Relaxed surfaces of Ba2Cd8Pt3Ag6 (R-3m)

Miller indices refer to the conventional cell with roughly a = 9.9 Å, c = 14.7 Å. A slab's termination, or an adsorbate's site, needn't be the most stable one. Unless it was free, the lattice is the bulk crystal's, which may come from another functional.

A (10-11) slab (24 Ag, 8 Ba, 32 Cd and 12 Pt atoms), relaxed in r2SCAN:
76
Lattice="7.4633 0 0 1.9091 14.804 0 0 0 30.5085" pbc="T T F"
Pt 1.228 7.643 8.455
Ba 6.327 5.552 8.75
Ba 7.117 12.856 8.902
Cd 6.555 9.135 9.043
Cd 5.743 1.743 9.134
Cd 2.445 5.344 9.06
Cd 3.386 12.856 9.118
Ag 1.876 10.163 9.443
Ag 2.779 0.566 9.543
Ag 3.787 7.987 9.485
Ag 0.936 2.69 9.577
Cd 3.718 3.274 10.53
Cd 4.661 10.659 10.528
Cd 9.366 14.796 10.841
Cd 8.346 7.348 11.082
Pt 4.677 0.845 11.596
Ag 6.483 3.073 11.598
Ag 3.828 6.072 11.561
Pt 5.601 8.251 11.627
Ag 7.459 10.412 11.56
Pt 2.369 11.921 11.576
Ag 4.811 13.437 11.594
Pt 1.452 4.518 11.654
Cd 1.888 1.639 12.338
Cd 2.848 9.088 12.345
Cd 6.529 5.757 12.626
Cd 7.546 13.191 12.577
Ag 6.543 1.086 13.685
Ag 1.927 6.356 13.714
Ag 7.485 8.501 13.712
Ag 2.867 13.739 13.683
Cd 3.752 0.06 14.137
Ba 4.106 3.624 14.061
Ba 5.09 11.035 14.063
Cd 1.5 11.116 14.139
Cd 0.532 3.695 14.152
Cd 4.695 7.475 14.157
Pt 1.438 1.243 15.241
Pt 2.381 8.678 15.268
Cd 6.586 2.445 16.351
Cd 3.287 6.225 16.356
Ba 7.176 6.296 16.448
Cd 7.53 9.86 16.372
Cd 4.227 13.608 16.369
Ba 8.101 13.689 16.445
Ag 3.796 1.419 16.796
Ag 1.892 3.564 16.794
Ag 4.739 8.834 16.823
Ag 2.86 10.985 16.826
Cd 4.753 4.163 17.883
Cd 5.645 11.533 17.932
Cd 0.97 0.832 18.164
Cd 1.93 8.281 18.17
Pt 5.681 1.669 18.882
Ag 7.453 3.848 18.948
Pt 2.366 5.402 18.855
Ag 4.799 6.847 18.91
Pt 6.605 9.075 18.912
Ag 8.379 11.287 18.914
Pt 3.358 12.803 18.932
Ag 5.732 14.312 18.948
Cd 2.935 2.572 19.426
Cd 3.824 9.928 19.667
Cd 7.564 6.646 19.978
Cd 8.53 14.065 19.98
Ag 2.883 7.23 20.931
Ag 7.495 1.933 21.023
Ag 8.503 9.354 20.966
Ag 3.851 14.562 21.065
Cd 1.374 4.576 21.448
Cd 5.538 8.177 21.375
Cd 2.341 11.868 21.39
Cd 4.727 0.785 21.466
Ba 6.074 11.868 21.606
Ba 4.955 4.368 21.759
Pt 2.591 2.277 22.053

A (10-11) slab (12 Ag, 4 Ba, 16 Cd and 6 Pt atoms), relaxed in r2SCAN with the first 13 atoms held:
38
Lattice="7.4633 0 0 -0.9546 7.402 0 0 0 29.3822" pbc="T T F"
Ag 0.921 1.081 12.57
Ag 5.554 6.351 12.57
Cd 3.726 0.07 13.002
Ba 3.319 3.644 12.954
Cd 6.916 3.698 13.002
Pt 6.031 1.259 14.128
Cd 0.874 2.449 15.254
Cd 4.192 6.222 15.254
Ba 0.326 6.276 15.302
Ag 3.679 1.437 15.686
Ag 5.554 3.569 15.686
Cd 2.771 4.126 16.751
Cd 6.509 0.839 17.056
Ba 1.288 5.43 7.78
Cd 1.753 1.722 8.002
Cd 5.025 5.443 8.002
Ag 4.688 0.567 8.425
Ag 6.546 2.68 8.425
Cd 3.767 3.25 9.437
Cd -0.95 7.398 9.711
Pt 2.775 0.819 10.47
Ag 0.983 3.048 10.476
Pt 6.052 4.545 10.47
Ag 3.612 6.038 10.476
Cd 5.577 1.659 11.222
Cd 0.874 5.794 11.468
Pt 1.8 1.628 17.77
Ag 0.045 3.835 17.826
Pt 5.125 5.408 17.77
Ag 2.71 6.867 17.826
Cd 4.55 2.562 18.331
Cd -0.058 6.613 18.872
Ag 0.011 1.919 19.911
Ag 4.607 7.146 19.911
Cd 2.786 0.752 20.337
Cd 6.119 4.543 20.337
Ba 2.538 4.331 20.652
Pt 4.916 2.24 20.952

A (0001) slab (18 Ag, 6 Ba, 24 Cd and 9 Pt atoms), relaxed in r2SCAN with the first 19 atoms held:
57
Lattice="9.8566 0 0 -4.9283 8.5361 0 0 0 28.9123" pbc="T T F"
Ba 0 5.691 12.729
Ag 2.84 0 12.83
Ag 7.017 0 12.83
Ag -1.42 2.459 12.83
Ag 1.42 2.459 12.83
Ag -3.508 6.077 12.83
Ag 3.508 6.077 12.83
Ba 4.928 2.845 12.932
Cd 0 0 14.305
Cd -2.416 4.296 15.001
Cd 2.416 4.296 15.001
Cd 0 8.48 15.001
Pt 0 2.845 15.245
Pt -2.464 7.113 15.245
Pt 2.464 7.113 15.245
Cd 2.416 1.395 15.488
Cd 7.441 1.395 15.488
Cd 4.928 5.747 15.488
Cd 0 5.691 16.184
Ba 0 5.691 7.663
Ba 0 0 7.781
Ag 3.562 0.419 8.101
Ag 6.295 0.419 8.101
Ag 2.144 2.875 8.101
Ag 7.713 2.875 8.101
Ag 3.51 5.242 8.101
Ag 6.346 5.242 8.101
Cd 4.928 2.845 9.25
Cd 0 2.842 10.083
Cd -2.467 7.115 10.083
Cd 2.467 7.115 10.083
Pt 2.383 1.376 10.439
Pt 7.473 1.376 10.439
Pt 4.928 5.784 10.439
Cd 4.928 0.092 10.707
Cd 2.544 4.222 10.707
Cd 7.312 4.222 10.707
Cd 0 0 11.341
Ag -1.411 3.216 17.619
Ag 1.411 3.216 17.619
Ag -2.849 5.706 17.619
Ag 2.849 5.706 17.619
Ag -1.437 8.15 17.619
Ag 1.437 8.15 17.619
Ba 4.928 2.845 17.738
Ba 0 0 17.875
Cd 0 5.691 19.468
Pt 4.928 0.096 19.911
Pt 2.548 4.22 19.911
Pt 7.309 4.22 19.911
Cd 2.508 1.448 20.129
Cd 7.348 1.448 20.129
Cd 4.928 5.64 20.129
Cd 0 2.917 20.279
Cd -2.402 7.078 20.279
Cd 2.402 7.078 20.279
Cd 4.928 2.845 21.046

A (11-20) slab (18 Ag, 6 Ba, 24 Cd and 9 Pt atoms), relaxed in r2SCAN with the first 19 atoms held:
57
Lattice="7.4633 0 0 1.9091 11.0456 0 0 0 29.1651" pbc="T T F"
Ag 2.83 3.932 12.828
Ag 6.543 7.114 12.828
Ag 0 0 13.497
Cd 5.635 4.399 13.824
Cd 3.737 6.647 13.824
Cd 2.783 1.124 13.921
Pt 0.477 2.761 13.873
Pt 1.432 8.284 13.873
Cd 6.59 9.922 13.921
Ag 0.955 5.523 14.248
Ag 5.588 1.591 14.917
Ag 3.784 9.454 14.917
Pt 3.732 0 16.337
Cd 0.954 1.125 16.337
Ba 3.19 3.759 16.337
Cd 7.056 3.831 16.337
Cd 2.317 7.214 16.337
Ba 6.183 7.286 16.337
Cd 8.418 9.921 16.337
Ag 5.379 1.711 8.199
Ag 3.994 9.335 8.199
Cd 2.625 1.165 8.649
Cd 6.747 9.88 8.649
Cd 5.671 4.446 8.94
Ag 0.955 5.523 8.919
Cd 3.702 6.6 8.94
Ag 0 0 9.134
Pt 7.802 2.774 9.25
Pt 1.571 8.272 9.25
Ag 2.962 3.817 9.846
Ag 6.41 7.229 9.846
Ba 5.299 1.77 11.38
Pt 4.686 5.523 11.403
Ba 4.073 9.275 11.38
Cd 1.468 1.701 11.45
Cd 7.444 4.444 11.492
Cd 1.928 6.602 11.492
Cd 7.904 9.344 11.45
Ag 5.569 1.546 17.802
Ag 3.804 9.5 17.802
Ag 0.955 5.523 18.364
Pt 0.48 2.735 18.726
Pt 8.893 8.311 18.726
Cd 2.829 1.136 18.792
Cd 5.585 4.311 18.761
Cd 3.788 6.735 18.761
Cd 6.543 9.909 18.792
Ag 0 0 19.233
Ag 2.718 3.897 19.973
Ag 6.654 7.148 19.973
Pt 4.686 5.523 21.005
Cd 7.351 4.552 21.17
Cd 2.022 6.493 21.17
Cd 1.252 1.733 21.258
Cd 8.12 9.313 21.258
Ba 5.076 1.951 21.536
Ba 4.296 9.095 21.536

A (01-12) slab (24 Ag, 8 Ba, 32 Cd and 12 Pt atoms), relaxed in r2SCAN:
76
Lattice="7.4633 0 0 0 19.7132 0 0 0 26.8456" pbc="T T F"
Ag 7.165 2.681 7.996
Ag 7.165 17.033 7.996
Pt 4 9.857 8.674
Cd 6.762 0 9.041
Cd 4.802 7.374 9.032
Cd 4.802 12.339 9.032
Cd 4.543 2.245 9.093
Cd 6.724 9.857 9.059
Cd 4.543 17.468 9.093
Ba 2.094 4.992 9.383
Ba 2.094 14.721 9.383
Ag 1.885 1.479 9.462
Cd 5.991 4.878 9.51
Ag 1.834 8.403 9.483
Ag 1.834 11.31 9.483
Cd 5.991 14.835 9.51
Ag 1.885 18.234 9.462
Pt 6.946 2.45 10.679
Pt 7.068 7.27 10.665
Pt 7.068 12.444 10.665
Pt 6.946 17.264 10.679
Ba 4.221 0 11.634
Ba 4.264 9.857 11.601
Cd 0.423 0 11.821
Ag 4.594 3.501 11.83
Ag 4.654 6.303 11.833
Cd 0.405 9.857 11.786
Ag 4.654 13.411 11.833
Ag 4.594 16.213 11.83
Cd 1.83 2.558 12.254
Cd 7.44 4.892 12.256
Cd 1.847 7.287 12.288
Cd 1.847 12.426 12.288
Cd 7.44 14.821 12.256
Cd 1.83 17.155 12.254
Ag 6.509 2.077 13.423
Pt 2.777 4.912 13.423
Ag 6.509 7.761 13.423
Ag 6.509 11.952 13.423
Pt 2.777 14.801 13.423
Ag 6.509 17.636 13.423
Cd 3.724 2.558 14.592
Cd 5.578 4.892 14.59
Cd 3.707 7.287 14.558
Cd 3.707 12.426 14.558
Cd 5.578 14.821 14.59
Cd 3.724 17.155 14.592
Cd 5.131 0 15.025
Ag 0.961 3.501 15.015
Ag 0.9 6.303 15.012
Ag 0.9 13.411 15.012
Ag 0.961 16.213 15.015
Cd 5.15 9.857 15.06
Ba 1.334 0 15.211
Ba 1.291 9.857 15.245
Pt 6.071 2.45 16.167
Pt 5.95 7.27 16.181
Pt 5.95 12.444 16.181
Pt 6.071 17.264 16.167
Cd 7.026 4.878 17.335
Cd 7.026 14.835 17.335
Ag 3.669 1.479 17.383
Ag 3.72 8.403 17.362
Ag 3.72 11.31 17.362
Ag 3.669 18.234 17.383
Ba 3.46 4.992 17.462
Ba 3.46 14.721 17.462
Cd 6.255 0 17.804
Cd 1.011 2.245 17.753
Cd 0.752 7.374 17.813
Cd 6.294 9.857 17.787
Cd 0.752 12.339 17.813
Cd 1.011 17.468 17.753
Pt 1.554 9.857 18.171
Ag 5.853 2.681 18.849
Ag 5.853 17.033 18.849

A (02-21) slab (18 Ag, 6 Ba, 24 Cd and 9 Pt atoms), relaxed in r2SCAN:
57
Lattice="9.8566 0 0 -4.9283 10.0678 0 0 0 28.0821" pbc="T T F"
Ag 2.581 0.077 7.996
Cd -2.889 7.344 8.437
Cd 2.83 7.014 8.518
Cd -0.175 0.983 8.571
Cd 4.901 2.176 8.621
Ba 0.031 4.464 9.007
Ag 6.383 4.517 9.613
Ag 3.558 4.472 9.713
Pt 2.409 1.941 9.968
Pt 7.356 1.873 9.979
Ba 0.053 9.15 10.194
Pt 4.945 6.865 10.285
Ag 3.43 9.275 10.292
Ag -3.509 9.341 10.421
Cd -0.025 1.819 11.418
Cd -2.415 6.725 11.392
Cd 2.455 6.764 11.465
Cd 4.943 2.357 11.616
Ag 2.063 3.828 11.994
Ag 7.763 3.821 11.987
Cd 4.943 5.141 12.546
Cd 7.323 0.824 12.574
Cd 2.545 0.856 12.565
Cd -0.001 5.804 12.574
Ba 4.939 8.514 13.339
Ag -1.413 8.352 13.671
Ag 1.409 8.353 13.713
Pt 4.928 0.708 14.041
Pt -2.464 5.742 14.041
Pt 2.464 5.742 14.041
Ag 3.52 3.13 14.369
Ag 6.341 3.131 14.411
Ba -0.011 2.969 14.743
Cd 2.534 0.591 15.508
Cd 7.312 0.559 15.517
Cd 4.93 5.679 15.508
Cd -0.015 6.342 15.536
Ag -2.835 7.662 16.095
Ag 2.866 7.655 16.088
Cd -0.015 9.126 16.466
Cd 2.473 4.719 16.617
Cd 7.343 4.758 16.69
Cd 4.954 9.664 16.664
Ag 8.437 2.142 17.661
Ag 1.499 2.208 17.79
Pt -0.017 4.618 17.797
Ba 4.875 2.333 17.888
Pt 2.519 9.542 18.114
Pt -2.427 9.61 18.104
Ag 1.37 7.011 18.369
Ag -1.455 6.966 18.469
Ba 4.898 7.019 19.075
Cd 0.175 0.433 19.511
Cd 0.027 9.308 19.461
Cd 7.817 4.139 19.645
Cd 2.098 4.469 19.564
Ag 7.275 1.338 20.086

A (01-11) slab (30 Ag, 10 Ba, 40 Cd and 15 Pt atoms), relaxed in r2SCAN with the first 28 atoms held:
95
Lattice="9.8566 0 0 -4.9283 16.814 0 0 0 28.2077" pbc="T T F"
Ag 3.508 3.964 11.985
Ag 6.348 3.964 11.985
Cd 4.928 11.036 12.401
Cd 0 11.607 12.803
Pt 4.928 6.24 12.878
Cd 0 0.873 12.953
Cd 4.928 1.445 13.355
Ag 3.508 8.516 13.771
Ag 6.348 8.516 13.771
Cd -2.416 16.532 13.956
Cd 2.416 16.532 13.956
Ag 2.089 2.716 14.104
Ag 7.768 2.716 14.104
Ba 0 8.233 14.052
Pt -2.464 11.123 14.104
Pt 2.464 11.123 14.104
Ba 4.928 14.012 14.155
Cd 2.513 5.713 14.251
Cd 7.344 5.713 14.251
Ag -1.42 13.729 14.436
Ag 1.42 13.729 14.436
Cd 4.928 3.987 14.853
Cd 0 4.558 15.254
Pt 0 16.005 15.33
Cd 4.928 10.638 15.405
Cd 0 11.209 15.806
Ag 3.508 1.467 16.223
Ag 6.348 1.467 16.223
Cd 4.928 9.142 8.064
Cd 4.928 15.428 8.628
Pt 0 3.665 8.697
Ba 0 10.889 8.795
Ba 4.928 5.697 8.854
Ag -1.506 5.911 8.906
Ag 1.506 5.911 8.906
Cd -2.556 13.855 9.106
Cd 2.556 13.855 9.106
Ag -2.333 16.773 9.193
Ag 2.333 16.773 9.193
Cd 2.489 2.984 9.328
Cd 7.368 2.984 9.328
Pt 2.609 8.422 9.369
Pt 7.248 8.422 9.369
Ag 3.489 11.09 9.576
Ag 6.368 11.09 9.576
Cd 0 1.201 9.912
Cd 4.928 1.787 10.163
Cd 0 7.892 10.384
Pt 4.928 13.258 10.639
Cd 4.928 8.475 11.04
Ba 0 15.299 11.418
Ag -3.486 15.551 11.446
Ag 3.486 15.551 11.446
Cd 2.509 6.734 11.535
Cd 7.348 6.734 11.535
Ba 0 4.221 11.616
Pt 2.558 1.338 11.664
Pt 7.299 1.338 11.664
Ag -1.989 9.808 11.663
Ag 1.989 9.808 11.663
Cd -2.47 12.753 11.84
Cd 2.47 12.753 11.84
Cd -2.461 9.504 16.377
Cd 2.461 9.504 16.377
Ba 0 1.176 16.535
Ag -2.951 12.451 16.546
Ag 2.951 12.451 16.546
Pt 2.53 4.083 16.553
Pt 7.327 4.083 16.553
Cd -2.424 15.504 16.658
Cd 2.424 15.504 16.658
Ag -1.447 6.716 16.756
Ag 1.447 6.716 16.756
Ba 4.928 6.924 16.816
Cd 0 13.785 17.173
Pt 0 9.003 17.598
Cd 4.928 14.404 17.877
Cd 4.928 3.609 18.045
Cd 0 4.189 18.256
Ag -1.435 11.183 18.638
Ag 1.435 11.183 18.638
Cd 2.33 2.382 18.832
Cd 7.526 2.382 18.832
Pt -2.339 13.846 18.84
Pt 2.339 13.846 18.84
Ag 2.543 5.429 19.027
Ag 7.314 5.429 19.027
Cd -2.36 8.381 19.111
Cd 2.36 8.381 19.111
Ag -3.435 16.484 19.232
Ag 3.435 16.484 19.232
Ba 0 16.61 19.319
Ba 4.928 11.358 19.388
Cd 0 6.79 19.589
Cd 0 13.166 20.139

A (12-32) slab (24 Ag, 8 Ba, 32 Cd and 12 Pt atoms), relaxed in r2SCAN with the first 29 atoms held:
76
Lattice="11.2094 0 0 1.2711 12.2979 0 0 0 27.5308" pbc="T T F"
Ag 2.52 4.269 11.789
Cd 2.853 11.887 11.931
Cd 8.147 8.796 11.989
Cd 8.457 11.81 11.989
Cd 3.17 8.978 12.234
Ag 5.627 10.753 12.238
Ba 8.233 2.901 12.33
Ag 1.271 6.674 12.638
Pt 4.073 6.373 12.863
Pt 9.678 6.373 12.863
Ag 6.876 6.072 13.087
Ba 11.123 9.845 13.395
Ag 2.52 1.993 13.487
Cd 4.977 3.768 13.491
Cd 10.899 0.936 13.736
Cd 11.209 3.95 13.736
Cd 5.294 0.859 13.794
Ag 5.627 8.477 13.936
Pt 7.511 10.547 14.336
Ag 8.124 0.319 14.736
Cd 2.542 4.846 14.937
Cd 2.853 7.86 14.936
Cd 8.457 7.937 14.878
Cd 8.775 5.028 15.181
Ag 11.232 6.803 15.185
Ba 3.899 11.249 15.277
Ag 6.876 2.724 15.585
Pt 4.073 2.423 15.81
Pt 9.678 2.423 15.81
Cd 5.454 8.929 8.049
Ag 4.257 4.193 8.278
Pt 6.027 6.299 8.741
Cd 7.259 3.744 8.838
Cd 1.646 3.308 9.045
Ag 8.084 8.215 9.048
Cd 1.079 0.221 9.11
Ba 2.701 6.984 9.094
Cd 7.785 0.487 9.183
Ag 9.834 2.542 9.379
Ag 6.959 10.667 9.702
Pt 4.07 10.381 9.942
Ba 4.269 1.33 10.146
Ag 1.265 9.98 10.111
Pt 9.713 10.235 10.198
Ag 8.206 5.87 10.526
Cd 10.632 7.698 10.458
Cd 10.916 4.859 10.754
Cd 5.292 4.811 10.877
Cd 5.566 7.925 10.93
Ag 9.981 0.138 10.989
Pt 0.58 2.24 11.406
Ag 1.265 2.245 16.07
Ag 9.379 10.262 16.38
Ba 5.502 5.824 16.531
Cd 11.864 12.183 16.451
Cd 5.66 0.07 16.616
Cd 6.592 9.197 16.619
Cd 12.083 9.125 16.698
Ag 11.105 4.545 17.049
Pt 1.975 6.473 17.177
Ag 3.679 8.686 17.567
Cd 8.348 3.777 17.897
Cd 8.144 0.784 18.01
Cd 2.931 3.943 18.013
Ag 5.709 2.605 18.132
Cd 3.111 1.114 18.177
Pt 5.237 10.881 18.217
Ag 2.505 11.149 18.539
Ba 9.364 7.464 18.592
Pt 10.927 10.753 18.605
Ag 8.007 10.705 18.821
Ag 3.685 6.573 19.399
Ba 11.082 1.851 19.494
Cd 5.82 8.474 19.473
Cd 0.982 5.563 19.598
Cd 1.356 8.688 19.609

A (10-10) slab (24 Ag, 8 Ba, 32 Cd and 12 Pt atoms), relaxed in r2SCAN:
76
Lattice="9.8566 0 0 0 14.4861 0 0 0 27.2373" pbc="T T F"
Cd 7.096 7.507 8.015
Cd 7.86 12.014 8.347
Pt 7.559 2.563 8.437
Ag 6.238 4.879 8.947
Cd 0.648 13.013 8.922
Ba 9.668 4.749 8.976
Ba 0.326 9.513 9.017
Cd 4.873 2.242 9.133
Ag 6.902 0.029 9.343
Ag 3.434 4.866 9.254
Cd 4.852 12.357 9.349
Ag 3.022 0.072 9.392
Cd 9.707 1.229 9.452
Ag 6.46 9.769 9.607
Pt 4.954 7.188 9.764
Ag 3.697 9.625 9.927
Cd 2.268 2.631 10.571
Cd 2.383 7.057 10.685
Pt 2.471 11.995 10.694
Cd 7.405 6.951 10.892
Cd 7.331 2.664 11.041
Pt 7.124 12.174 10.976
Ag 1.388 14.466 11.741
Cd 9.774 11.8 11.877
Ag 8.389 14.473 11.891
Ba 4.952 0.067 12.183
Ba 4.829 4.783 12.206
Cd 9.835 7.558 12.176
Ag 1.966 9.64 12.16
Ag 7.709 9.675 12.165
Cd 4.862 11.113 12.245
Pt 9.839 2.4 12.262
Cd 4.967 8.208 12.364
Ag 1.401 4.821 12.487
Ag 8.433 4.837 12.649
Cd 2.469 2.186 13.524
Pt 2.483 7.208 13.546
Cd 2.463 12.353 13.452
Pt 7.412 7.278 13.691
Cd 7.397 12.3 13.713
Cd 7.391 2.133 13.785
Ag 3.504 9.649 14.588
Ag 6.33 9.665 14.751
Cd 0.039 6.278 14.873
Cd 9.791 3.373 14.992
Ba 9.757 9.704 15.031
Pt 4.91 12.087 14.976
Ag 2.78 4.811 15.073
Ag 6.895 4.846 15.077
Cd 4.906 6.928 15.061
Ba 0.024 14.419 15.054
Ag 3.461 0.013 15.346
Cd 4.845 2.686 15.36
Ag 6.317 0.02 15.496
Cd 2.402 11.822 16.196
Pt 2.196 2.312 16.261
Cd 2.477 7.535 16.345
Pt 7.4 2.491 16.543
Cd 7.311 7.429 16.552
Cd 7.196 11.855 16.667
Ag 8.625 4.861 17.31
Pt 0.026 7.298 17.474
Ag 1.532 4.717 17.63
Cd 4.779 13.257 17.785
Ag 7.95 14.414 17.846
Cd 9.781 2.129 17.889
Ag 1.974 14.457 17.894
Ag 8.362 9.62 17.983
Cd 9.801 12.244 18.105
Ba 5.254 4.973 18.221
Cd 5.576 1.473 18.315
Ag 1.309 9.607 18.29
Ba 4.74 9.738 18.261
Pt 2.63 11.923 18.8
Cd 2.932 2.472 18.89
Cd 2.168 6.979 19.222

A (11-23) slab (18 Ag, 6 Ba, 24 Cd and 9 Pt atoms), relaxed in r2SCAN with the first 24 atoms held:
57
Lattice="7.4633 0 0 -0.9546 15.7828 0 0 0 26.6729" pbc="T T F"
Ag 4.634 7.323 11.349
Cd 1.828 8.419 11.438
Pt 6.986 3.275 11.612
Cd 3.726 13.913 11.786
Ag 0.921 15.009 11.875
Ag 4.634 4.662 12.343
Cd 0 6.156 12.283
Ag 6.509 9.209 12.343
Cd 1.828 3.893 13.129
Cd 5.147 11.758 13.197
Pt 2.777 6.549 13.336
Ba 1.281 11.783 13.264
Pt 6.031 14.441 13.336
Ba 4.273 1.315 13.409
Cd 0.408 1.341 13.476
Cd 3.726 9.206 13.544
Ag 6.509 3.889 14.33
Ag 0.921 8.436 14.33
Cd 5.554 6.943 14.39
Ag 3.679 13.872 14.798
Cd 0.874 14.968 14.887
Pt 6.031 9.824 15.061
Cd 3.726 4.68 15.235
Ag 0.921 5.776 15.324
Ag 5.594 0.772 8.134
Cd 2.649 1.786 8.137
Pt -0.421 12.398 8.598
Cd 0.02 15.188 8.72
Ag 0.052 2.599 8.937
Ag 4.765 13.916 8.943
Cd 0.826 10.152 9.397
Cd 2.089 13.018 9.409
Ba 2.115 5.413 9.514
Ba 4.785 10.314 9.469
Cd 5.979 5.261 9.684
Pt 2.744 15.721 9.946
Cd 4.672 2.697 10.106
Pt -0.408 7.744 10.062
Cd 6.568 0.409 10.937
Ag 1.935 1.968 10.947
Ag 6.471 13.082 11.051
Ag 3.608 11.088 15.706
Cd 6.482 12.703 15.696
Ag 6.469 0.113 15.841
Pt 5.983 5.296 16.606
Cd 0.86 10.387 16.571
Cd 5.053 2.605 16.705
Pt 1.878 13.087 16.704
Ba 1.12 2.795 16.997
Cd -0.442 7.806 16.983
Cd 2.765 15.762 17.033
Ba 3.442 7.713 17.128
Ag -0.024 14.978 17.612
Ag 5.496 10.529 17.728
Cd 4.666 13.601 17.872
Ag -0.065 12.374 18.528
Cd 2.882 11.289 18.556

A (21-31) slab (24 Ag, 8 Ba, 32 Cd and 12 Pt atoms), relaxed in r2SCAN with the first 30 atoms held:
76
Lattice="7.4633 0 0 2.8637 17.2858 0 0 0 29.0617" pbc="T T F"
Pt 4.686 3.888 12.141
Pt 2.386 12.531 12.141
Cd 1.909 4.967 12.462
Ag 2.864 15.285 12.569
Cd 7.544 14.087 12.655
Ag 2.83 1.959 13.049
Ba 4.144 7.492 13.213
Cd 8.01 7.561 13.234
Cd 5.647 16.242 13.296
Ag 4.739 13.355 13.476
Pt 0.477 0.539 13.716
Ag 6.543 5.009 13.956
Cd 5.635 2.122 14.137
Cd 3.271 10.804 14.198
Ba 7.137 10.872 14.219
Ag 8.452 16.406 14.383
Cd 3.737 4.277 14.777
Ag 0.955 3.079 14.863
Cd 9.373 13.397 14.97
Pt 1.432 5.833 15.291
Pt 6.595 14.476 15.291
Cd 3.818 15.554 15.611
Ag 1.909 8.587 15.718
Cd 6.59 7.388 15.804
Ag 4.739 12.546 16.198
Ba 3.19 0.793 16.362
Cd 7.056 0.862 16.383
Cd 4.692 9.543 16.445
Ag 3.784 6.657 16.625
Pt 2.386 11.126 16.865
Ba 5.741 7.529 7.657
Cd 1.795 7.518 8.061
Cd 7.964 10.28 8.16
Pt 5.487 10.533 9.202
Ag 0.865 4.841 9.291
Cd 2.847 11.366 9.323
Cd 5.637 3.732 9.378
Pt 7.768 2.102 9.493
Ba 5.149 13.995 9.759
Ag 3.697 8.606 9.94
Cd 3.7 5.668 10.042
Cd 8.967 14.097 10.041
Ag 2.81 2.873 10.344
Ba 5.395 0.359 10.719
Pt 1.486 7.141 10.743
Ag 7.519 11.707 10.742
Cd 6.693 8.779 10.902
Cd 1.53 0.233 11.011
Ag 6.466 5.882 11.174
Cd 4.695 10.983 11.741
Ag 1.884 9.761 11.79
Cd 7.412 2.892 12.01
Cd 7.512 12.703 17.241
Ag 8.402 15.625 17.201
Cd 2.443 4.103 17.292
Ba 6.284 4.177 17.391
Ag 7.396 9.742 17.493
Cd 8.45 6.764 18.029
Ag 2.854 13.697 17.987
Cd 5.654 14.786 18.017
Pt 3.485 16.443 18.209
Pt 5.648 7.685 18.389
Cd 2.863 8.914 18.708
Ag 0.955 1.808 19.017
Cd 5.799 0.524 19.184
Ag 3.971 5.562 19.453
Cd 8.766 11.328 19.473
Ag 5.895 17.199 19.468
Pt 1.321 4.473 19.701
Ba 5.036 11.51 19.681
Cd 3.597 2.731 19.82
Ag 7.413 8.903 20.201
Ag 6.345 3.175 20.417
Cd 6.68 5.997 20.507
Ag 1.959 7.02 20.748
Cd 4.612 8.028 20.931

A (10-14) slab (24 Ag, 8 Ba, 32 Cd and 12 Pt atoms), relaxed in r2SCAN with the first 28 atoms held:
76
Lattice="9.8566 0 0 0 12.3634 0 0 0 28.9833" pbc="T T F"
Ag 1.42 11.275 12.25
Ag 8.437 11.275 12.25
Cd 2.513 4.259 12.868
Cd 7.344 4.259 12.868
Pt 4.928 2.829 13.211
Ag 2.84 9.011 13.211
Ag 7.017 9.011 13.211
Cd 2.513 1.398 13.553
Cd 7.344 1.398 13.553
Ag 1.42 6.747 14.171
Ag 8.437 6.747 14.171
Ba 4.928 6.431 14.416
Cd 0 0.253 14.568
Cd 0 9.587 14.569
Pt 2.464 11.263 14.878
Pt 7.392 11.263 14.878
Cd 4.928 0.576 15.187
Cd 4.928 9.91 15.188
Ba 0 3.732 15.34
Ag 3.508 3.416 15.584
Ag 6.348 3.416 15.584
Cd 2.416 8.765 16.202
Cd 7.441 8.765 16.202
Ag 2.089 1.152 16.545
Ag 7.768 1.152 16.545
Pt 0 7.334 16.545
Cd 2.416 5.904 16.887
Cd 7.441 5.904 16.887
Cd 0 0.45 7.925
Cd 0 3.514 7.991
Cd 4.928 3.999 8.439
Pt 2.283 2.07 8.54
Pt 7.574 2.07 8.54
Ba 0 7.333 8.499
Cd 4.928 1.011 8.567
Ag 3.579 6.687 9.033
Ag 6.277 6.687 9.033
Cd 2.405 11.855 9.304
Cd 7.452 11.855 9.304
Ag 2.018 4.544 9.769
Ag 7.838 4.544 9.769
Pt 0 10.518 9.916
Cd 2.484 9.209 10.202
Cd 7.372 9.209 10.202
Ag 3.512 2.29 10.913
Ag 6.344 2.29 10.913
Ba 0 1.856 10.954
Cd 4.928 5.047 11.251
Cd 4.928 8.068 11.316
Pt 2.41 6.752 11.539
Pt 7.447 6.752 11.539
Cd 0 5.366 11.77
Cd 0 8.389 11.859
Ba 4.928 11.59 11.948
Ag 3.512 11.251 17.45
Ag 6.345 11.251 17.45
Cd 4.928 1.794 17.826
Ba 0 10.918 17.83
Cd 4.928 4.821 17.94
Pt 2.55 3.361 18.207
Pt 7.306 3.361 18.207
Cd 0 2.117 18.416
Cd 0 5.354 18.73
Ba 4.928 8.178 18.834
Ag 1.469 8.047 18.983
Ag 8.388 8.047 18.983
Cd 2.428 0.895 19.595
Cd 7.428 0.895 19.595
Pt 4.928 12.086 19.709
Ag 2.749 5.647 19.782
Ag 7.107 5.647 19.782
Cd 2.71 10.41 20.155
Cd 7.147 10.41 20.155
Ag 1.358 3.385 20.674
Ag 8.498 3.385 20.674
Ba 4.928 2.883 21.105
